Relaxed surfaces of P2O5 (C2/c)

Miller indices refer to the conventional cell with roughly a = 5.8 Å, b = 7.8 Å, c = 6.2 Å, beta = 112.8°. A slab's termination, or an adsorbate's site, needn't be the most stable one. Unless it was free, the lattice is the bulk crystal's, which may come from another functional.

A (10-1) slab (40 O and 16 P atoms), relaxed in r2SCAN with the first 22 atoms held:
56
Lattice="6.7328 0 0 0 7.6143 0 0 0 24.1032" pbc="T T F"
O 1.295 4.248 10.562
O 4.662 7.174 10.562
O 2.513 0.525 10.76
O 5.879 3.282 10.76
P 2.513 5.141 10.76
P 5.879 6.28 10.76
O 3.73 4.248 10.958
O 0.364 7.174 10.958
O 5.689 5.377 11.988
O 2.323 6.045 11.988
P 1.659 0 12.052
O 0.995 1.57 12.115
O 4.362 2.237 12.115
P 5.026 3.807 12.052
O 2.954 0.441 13.146
O 6.321 3.366 13.146
P 4.172 1.334 13.344
P 0.805 2.473 13.344
O 4.172 4.333 13.344
O 0.805 7.089 13.344
O 5.389 0.441 13.542
O 2.023 3.366 13.542
O 1.995 4.341 5.82
O 0.906 2.194 6.708
P 1.697 3.556 6.985
O 5.299 1.628 7.297
O 3.049 2.936 7.664
P 0.098 1.36 7.797
O 0.376 7.566 7.917
O 3.277 0.139 8.097
O 0.896 4.275 8.128
P 4.353 2.419 8.281
O 5.2 3.699 8.487
O 0.318 2.195 9.128
P 6.621 3.825 9.422
O 6.134 5.437 9.518
O 2.767 6.027 9.542
P 3.391 0.018 9.56
O 4.154 1.702 9.596
P 3.294 3.825 14.543
O 2.531 5.509 14.507
O 0.55 1.63 14.586
O 3.918 2.219 14.561
P 0.064 0.018 14.681
O 6.366 6.002 14.975
O 1.485 7.506 15.616
P 2.332 6.226 15.822
O 5.789 0.468 15.975
O 3.408 3.946 16.006
O 6.309 3.759 16.186
P 6.586 5.167 16.306
O 3.635 6.743 16.439
O 1.385 5.435 16.806
P 4.988 7.363 17.118
O 5.778 6.001 17.396
O 4.69 0.534 18.283

A (110) slab (30 O and 12 P atoms), relaxed in r2SCAN:
42
Lattice="4.8912 0 0 -1.572 5.9914 0 0 0 28.4884" pbc="T T F"
O -0.305 2.337 6.703
P -0.467 2.823 8.048
O 3.131 3.732 8.265
O 0.706 3.741 8.586
O 4.298 1.714 9.183
O 2.078 5.546 9.278
P 2.066 3.848 9.496
O 2.085 2.157 9.797
P 3.063 0.904 9.878
O 1.595 0.091 10.349
O 3.491 4.023 10.71
O 1.146 3.954 10.966
P -0.156 4.771 11.139
O 3.74 0.883 11.362
O -0.31 5.133 12.633
P 3.453 1.276 12.814
O 2.136 2.058 12.852
O -0.261 2.148 13.221
O 3.337 0.034 13.69
O 1.2 3.828 13.999
P 1.142 2.218 14.244
P 0.356 5.214 14.244
O 1.084 0.609 14.49
O -1.053 4.403 14.798
O 2.545 2.288 15.267
O 0.148 2.378 15.637
P 3.723 3.16 15.674
O 1.022 5.294 15.855
O 3.435 3.554 17.126
P 0.868 5.657 17.35
O 1.137 0.482 17.522
O 3.684 0.413 17.778
O 0.689 4.346 18.139
P -0.779 3.532 18.61
O 0.198 2.279 18.692
P 0.217 0.589 18.992
O 3.525 4.882 19.211
O 2.877 2.723 19.305
O 1.577 0.695 19.902
O 4.044 0.705 20.224
P 2.751 1.614 20.44
O 2.589 2.099 21.786
